Relaxed structures from a DFT study of F on O's site next to N on O's site in TiO2 (I41/amd)

They can include metastable forms, forms that only their symmetry keeps from distorting, and reference structures, such as a clean host or a free molecule. Many lattices were held, and may come from another functional. Learned potentials proposed many of the starting structures, and made any amorphous part.

A supercell with the defect (1 F, 1 N, 106 O and 54 Ti atoms), relaxed in r2SCAN:
162
Lattice="-3.7775 7.5551 9.5809 -7.5551 3.7775 -9.5809 -13.2214 -1.8888 4.7904" pbc="T T T"
O -15.111 2.831 -6.394
O -11.333 2.825 -6.394
O -7.556 2.829 -6.398
Ti -13.224 2.836 -5.991
Ti -9.441 2.841 -5.99
Ti -5.663 2.861 -5.988
O -13.224 4.723 -5.584
O -9.452 4.722 -5.588
O -17.005 2.835 -4.002
O -13.232 2.838 -3.999
O -9.463 2.834 -4.002
O -5.664 2.841 -4.011
O -9.462 6.61 -4.001
Ti -17.015 4.72 -3.598
Ti -13.251 4.726 -3.593
Ti -9.514 4.721 -3.581
O -15.122 4.727 -3.193
O -11.362 4.725 -3.199
O -7.603 4.723 -3.214
O -16.997 0.943 -1.608
O -13.218 0.937 -1.605
O -9.443 0.933 -1.607
O -5.664 0.949 -1.602
O -1.885 0.926 -1.609
O -20.779 4.725 -1.612
O -17.001 4.718 -1.611
O -13.229 4.728 -1.61
O -9.468 4.722 -1.624
N -5.628 4.721 -1.645
O -13.224 8.499 -1.606
O -9.446 8.502 -1.606
Ti -15.117 0.944 -1.207
Ti -11.332 0.939 -1.2
Ti -7.556 0.94 -1.193
Ti -3.779 0.938 -1.2
Ti -18.882 4.699 -1.195
Ti -15.109 4.725 -1.203
Ti -11.319 4.726 -1.192
Ti -7.485 4.721 -1.18
Ti -11.335 8.501 -1.199
O -18.893 2.834 -0.842
O -15.085 2.832 -0.811
O -11.325 2.829 -0.792
O -7.571 2.823 -0.779
O -3.73 2.815 -0.777
O -18.886 6.608 -0.79
O -15.116 6.61 -0.791
O -11.339 6.614 -0.789
O -7.576 6.617 -0.78
O -11.331 10.387 -0.79
O -15.104 0.95 0.788
O -11.312 0.942 0.791
O -7.551 0.937 0.797
O -3.784 0.93 0.801
O -18.886 4.715 0.778
O -15.104 4.715 0.786
O -11.312 4.721 0.787
O -7.532 4.721 0.802
O -15.109 8.491 0.79
O -11.334 8.499 0.791
Ti -19.031 2.832 1.247
Ti -14.951 2.828 1.171
Ti -11.256 2.827 1.187
Ti -7.527 2.826 1.196
Ti -3.766 2.793 1.208
Ti -22.665 6.608 1.201
Ti -18.888 6.595 1.194
Ti -15.107 6.603 1.196
Ti -11.327 6.61 1.197
Ti -7.556 6.611 1.197
Ti -15.107 10.368 1.204
Ti -11.328 10.382 1.199
F -16.965 2.836 1.462
O -13.175 2.834 1.572
O -9.424 2.836 1.608
O -5.66 2.819 1.607
O -20.777 6.6 1.606
O -16.998 6.6 1.606
O -13.218 6.603 1.601
O -9.442 6.617 1.608
O -13.221 10.386 1.603
O -15.119 2.833 3.101
O -11.332 -0.945 3.185
O -11.333 2.835 3.179
O -7.552 2.838 3.191
O -3.776 2.831 3.188
O -18.885 6.6 3.187
O -15.106 6.627 3.18
O -11.332 6.61 3.184
O -7.555 6.608 3.19
Ti -13.222 -0.946 3.59
Ti -9.443 -0.943 3.593
Ti -13.231 2.837 3.609
Ti -9.443 2.843 3.611
Ti -5.669 2.836 3.6
Ti -1.886 2.831 3.599
Ti -20.777 6.608 3.594
Ti -16.998 6.617 3.589
Ti -13.221 6.619 3.589
Ti -9.444 6.627 3.598
Ti -5.671 6.613 3.593
Ti -17.036 2.834 3.694
O -13.232 0.946 3.992
O -9.444 0.947 3.997
O -16.952 4.739 4.014
O -13.231 4.723 3.994
O -9.445 4.728 4.003
O -5.659 4.726 4
O -20.774 8.499 3.998
O -16.998 8.502 4.003
O -13.213 8.5 4.001
O -9.441 8.502 4.003
O -13.223 -0.943 5.579
O -17.022 2.833 5.59
O -13.239 2.835 5.565
O -9.445 2.837 5.58
O -5.678 2.837 5.58
O -20.772 6.614 5.584
O -17.005 6.622 5.59
O -13.222 6.611 5.579
O -9.449 6.617 5.586
O -5.669 6.613 5.583
Ti -13.221 0.936 5.988
Ti -13.219 4.733 5.988
Ti -9.447 4.734 5.987
Ti -5.667 4.726 5.989
Ti -16.997 4.76 5.999
Ti -20.778 8.497 5.984
Ti -16.998 8.515 5.992
Ti -13.219 8.506 5.988
Ti -9.444 8.515 5.985
O -15.112 0.945 6.395
O -11.339 0.957 6.382
O -18.886 4.738 6.399
O -15.11 4.724 6.398
O -11.337 4.717 6.392
O -7.558 4.727 6.394
O -3.78 4.724 6.396
O -22.665 8.498 6.387
O -18.888 8.506 6.394
O -15.11 8.504 6.394
O -11.332 8.511 6.397
O -7.554 8.51 6.397
O -16.997 4.726 7.98
O -13.221 4.719 7.973
O -9.447 4.722 7.974
Ti -15.11 4.717 8.386
Ti -11.335 4.709 8.388
Ti -7.559 4.721 8.378
O -15.108 2.833 8.792
O -18.888 6.612 8.792
O -15.108 6.607 8.792
O -11.33 6.605 8.793
O -7.556 6.605 8.794
O -15.11 4.719 10.374
O -11.335 4.714 10.373
Ti -18.884 6.61 10.778
Ti -15.104 6.606 10.779
Ti -11.33 6.601 10.777
O -16.996 6.617 11.182
O -13.219 6.605 11.187
O -9.444 6.6 11.188
